Relaxed structures: Cmce LaOS(201) on Pm-3m BaSnO3(100)

1 cell of LaOS(201) on 3 of BaSnO3(100), with [010] along [011]; the film is strained by −1.3% and −1.6% in the plane and +1.6% along its normal. The learned potential PET-MAD placed the film on the substrate, for up to three pairs of terminations. DFT then relaxed up to 6 Å on each side of the interface, with the rest of the substrate held and the rest of the film rigid, and the same atoms of each slab alone.

The interface (15 Ba, 18 La, 63 O, 18 S and 15 Sn atoms), relaxed in r2SCAN+rVV10:
129
Lattice="4.1233 4.1233 0 -8.2465 4.1233 0 0 0 53.76" pbc="T T F"
O -2.065 2.06 6.787
O 2.059 2.06 6.787
O -2.065 6.183 6.787
Ba -8.245 4.122 6.912
Ba -4.122 4.122 6.912
Ba 0.001 4.122 6.912
Sn -2.063 2.059 8.826
O 0 2.06 8.848
Sn 2.06 2.059 8.826
O -6.184 4.122 8.848
O -2.061 4.122 8.848
O 2.062 4.122 8.848
O -4.123 6.183 8.848
Sn -2.063 6.183 8.826
O 0 6.183 8.848
O -2.063 2.062 10.897
O 2.061 2.062 10.897
Ba -4.126 4.12 10.926
Ba -0.002 4.12 10.926
Ba 4.121 4.12 10.926
O -2.063 6.185 10.897
O -4.123 2.062 12.96
Sn -2.062 2.062 12.96
O 0 2.062 12.96
Sn 2.062 2.062 12.96
O -6.185 4.123 12.96
O -2.062 4.123 12.96
O 2.062 4.123 12.96
O -4.123 6.185 12.96
Sn -2.062 6.185 12.96
Ba 0 0 15.022
O -2.062 2.062 15.022
O 2.062 2.062 15.022
Ba -4.123 4.123 15.022
Ba 0 4.123 15.022
O -2.062 6.185 15.022
O -4.123 2.062 17.084
Sn -2.062 2.062 17.084
O 0 2.062 17.084
Sn 2.062 2.062 17.084
O -6.185 4.123 17.084
O -2.062 4.123 17.084
O 2.062 4.123 17.084
O -4.123 6.185 17.084
Sn -2.062 6.185 17.084
Ba 0 0 19.145
O -2.062 2.062 19.145
O 2.062 2.062 19.145
Ba -4.123 4.123 19.145
Ba 0 4.123 19.145
O -2.062 6.185 19.145
O -6.205 4.129 21.143
O -4.143 2.08 21.195
Sn -2.07 2.064 21.205
O -0.006 2.076 21.239
O -2.072 4.148 21.245
O 2.064 4.116 21.212
Sn -6.187 6.18 21.2
O -4.121 6.183 21.176
Sn -2.074 6.211 21.206
O -2.154 2.038 23.231
Ba -4.098 4.128 23.238
O -6.066 6.057 23.249
Ba 4.082 4.126 23.261
Ba -0.04 4.166 23.288
O -2.118 6.373 23.337
O 0.009 2.055 25.001
O -2.153 4.145 25.122
O 2.01 4.13 25.145
Sn -2.027 2.053 25.282
Sn 1.986 2.113 25.264
O -4.117 2.292 25.403
Sn -2.05 6.197 25.389
O -4.247 6.136 25.597
O -6.195 4.229 25.864
La -4.026 4.167 27.215
O -2.187 5.829 27.308
S -1.67 2.451 27.713
S 2.034 4.74 28.579
La -3.367 7.446 28.79
O -5.214 3.282 29.148
O -3.283 5.282 29.419
La -0.886 4.919 29.459
S 0.804 2.15 29.614
S 2.426 2.566 30.872
La -4.194 4.082 31.138
O -1.807 3.748 31.353
O 0.201 5.811 31.351
La -1.546 1.426 31.682
S -7.164 3.921 31.891
S -3.372 6.327 33.04
La -0.746 4.748 33.283
O -0.444 2.42 33.62
O 1.622 4.487 33.62
La 1.884 2.108 33.951
S -4.754 3.603 34.159
S -3.038 3.942 35.305
La -1.428 1.309 35.516
O 0.904 0.995 35.853
O 2.96 3.051 35.851
La -2.922 6.914 36.185
S -0.297 5.343 36.425
S -0.611 3.566 37.515
La -6.231 6.11 37.758
O -5.93 3.782 38.094
O -3.863 5.849 38.095
La -3.601 3.47 38.426
S 2.131 4.965 38.634
S -0.277 1.18 39.78
La -2.79 6.794 39.991
O -4.582 2.357 40.328
O -2.525 4.413 40.326
La -0.161 4.153 40.66
S 2.464 2.581 40.9
S -6.101 4.947 42.017
La -3.476 3.352 42.221
O 1.022 5.135 42.518
O -1.114 3.187 42.601
La -0.784 0.787 42.852
S -3.356 6.282 43.117
S -1.628 6.7 44.248
La 0.069 4.236 44.457
O 0.322 1.835 44.643
O 2.477 3.78 44.907
La -5.688 5.486 45.179
S -2.802 2.906 45.49
La -0.715 1.02 46.537
O -6.829 5.119 46.962
S 0.55 5.823 47.021

The strained slab of Cmce LaOS(201) alone (18 La, 18 O and 18 S atoms), relaxed in r2SCAN+rVV10:
54
Lattice="4.1233 4.1233 0 -8.2465 4.1233 0 0 0 33.6" pbc="T T F"
S -1.531 3.237 6.761
O -4.306 6.363 6.829
La -4.194 4.246 7.136
S -2.312 2.004 8.28
La -3.787 7.489 8.612
O -5.547 3.227 8.79
O -3.331 5.189 9.081
La -1.019 4.849 9.293
S 0.574 2.266 9.472
S 2.299 2.698 10.598
La -4.353 4.08 10.855
O 0.075 5.859 11.14
O -1.995 3.851 11.261
La -1.66 1.539 11.526
S -7.299 4.008 11.722
S -3.492 6.401 12.856
La -0.866 4.822 13.099
O -0.564 2.494 13.436
O 1.503 4.561 13.436
La 1.765 2.182 13.767
S -4.873 3.676 13.975
S -3.158 4.015 15.121
La -1.547 1.382 15.332
O 0.784 1.068 15.669
O 2.84 3.125 15.667
La -3.042 6.988 16.001
S -0.417 5.416 16.241
S -0.731 3.64 17.331
La 1.896 2.06 17.574
O -6.049 3.856 17.91
O -3.982 5.923 17.911
La -3.721 3.544 18.242
S 2.011 5.038 18.45
S -0.396 1.254 19.596
La -2.909 6.867 19.807
O -4.701 2.43 20.144
O -2.645 4.486 20.142
La -0.28 4.226 20.476
S 2.345 2.655 20.716
S -6.221 5.021 21.833
La -3.595 3.426 22.037
O 0.903 5.208 22.334
O -1.234 3.26 22.417
La -0.904 0.86 22.669
S -3.475 6.356 22.933
S -1.748 6.773 24.064
La -0.05 4.309 24.273
O 0.203 1.909 24.459
O 2.357 3.854 24.723
La -5.807 5.559 24.995
S -2.922 2.979 25.306
La -0.834 1.094 26.353
O -6.948 5.193 26.778
S 0.431 5.897 26.837

The interface (15 Ba, 18 La, 63 O, 18 S and 15 Sn atoms), relaxed in r2SCAN+rVV10:
129
Lattice="4.1233 4.1233 0 -8.2465 4.1233 0 0 0 53.76" pbc="T T F"
Sn -2.063 2.06 6.526
O -0.001 2.059 6.507
Sn 2.06 2.06 6.526
O -6.182 4.122 6.507
O -2.059 4.122 6.507
O 2.064 4.122 6.507
O -4.124 6.182 6.507
Sn -2.063 6.184 6.526
O -0.001 6.182 6.507
Ba -4.125 4.12 8.498
Ba -0.002 4.12 8.498
Ba -4.125 8.243 8.498
O -2.062 2.061 8.552
O 2.062 2.061 8.552
O -2.062 6.184 8.552
O -4.123 2.061 10.608
Sn -2.061 2.06 10.614
O 0.001 2.061 10.608
O -6.183 4.122 10.609
O -2.059 4.122 10.609
O 2.064 4.122 10.609
Sn -6.184 6.183 10.614
O -4.122 6.184 10.608
Sn -2.061 6.183 10.614
Ba 0 0 12.668
O -2.062 2.062 12.668
O 2.062 2.062 12.668
Ba -4.123 4.123 12.668
Ba 0 4.123 12.668
O -2.062 6.185 12.668
O -4.123 2.062 14.73
Sn -2.062 2.062 14.73
O 0 2.062 14.73
Sn 2.062 2.062 14.73
O -6.185 4.123 14.73
O -2.062 4.123 14.73
O 2.062 4.123 14.73
O -4.123 6.185 14.73
Sn -2.062 6.185 14.73
Ba 0 0 16.792
O -2.062 2.062 16.792
O 2.062 2.062 16.792
Ba -4.123 4.123 16.792
Ba 0 4.123 16.792
O -2.062 6.185 16.792
O -4.123 2.062 18.853
Sn -2.062 2.062 18.853
O 0 2.062 18.853
Sn 2.062 2.062 18.853
O -6.185 4.123 18.853
O -2.062 4.123 18.853
O 2.062 4.123 18.853
O -4.123 6.185 18.853
Sn -2.062 6.185 18.853
Ba -0.006 0.006 20.885
O -2.05 2.095 20.92
O 2.022 2.08 20.902
Ba -4.113 4.12 20.91
Ba 0.002 4.121 20.891
O -2.02 6.141 20.915
O -6.202 4.14 22.881
O 2.062 4.136 22.904
O -4.112 6.141 22.879
Sn -2.064 2.048 23.012
O -4.099 2.061 23.003
O -0.019 2.074 23.032
Sn 2.057 2.069 22.961
Sn -2.043 6.195 22.97
O -2.058 4.097 23.076
Ba -4.071 8.109 24.827
Ba -0.065 4.163 24.921
Ba -4.152 4.261 25.039
O -6.062 6.253 24.973
O -2.062 6.292 24.969
O -2.084 1.907 25.178
O -1.708 4.224 27.221
S -7.055 5.278 27.327
La -1.64 2.029 27.517
S -3.868 8.074 28.732
La -1.247 5.337 29.067
O 1.107 5.205 29.225
O -0.781 3.085 29.565
La 1.526 2.782 29.791
S -5.085 4.276 29.906
S -3.393 4.716 31.075
La -1.799 1.993 31.315
O 2.627 3.774 31.632
O 0.563 1.745 31.729
La -3.229 7.683 31.989
S -0.621 6.026 32.183
S -0.937 4.301 33.328
La 1.689 2.721 33.57
O -6.255 4.517 33.907
O -4.189 6.584 33.908
La -3.927 4.205 34.239
S -2.318 1.576 34.447
S -0.603 1.915 35.592
La -3.116 7.529 35.804
O -4.907 3.091 36.141
O -2.851 5.148 36.139
La -0.487 4.887 36.472
S 2.138 3.316 36.712
S -6.422 5.663 37.803
La -3.796 4.083 38.045
O -3.494 1.755 38.382
O -1.428 3.823 38.383
La -1.166 1.444 38.713
S -3.68 7.061 38.921
S -6.088 3.277 40.067
La -0.354 4.767 40.279
O -0.09 2.386 40.613
O 1.977 4.454 40.616
La -5.972 6.249 40.947
S -3.347 4.678 41.187
S -3.666 2.921 42.304
La -1.04 1.326 42.508
O -4.789 7.231 42.806
O -6.925 5.283 42.889
La -2.472 7.007 43.14
S -0.921 4.256 43.405
S 0.807 4.673 44.535
La -5.742 6.332 44.744
O -5.489 3.932 44.931
O -3.334 5.877 45.195
La -3.252 3.459 45.467
S -0.367 0.879 45.777
La -2.402 7.24 46.824
O -4.394 3.093 47.249
S 2.986 3.796 47.309
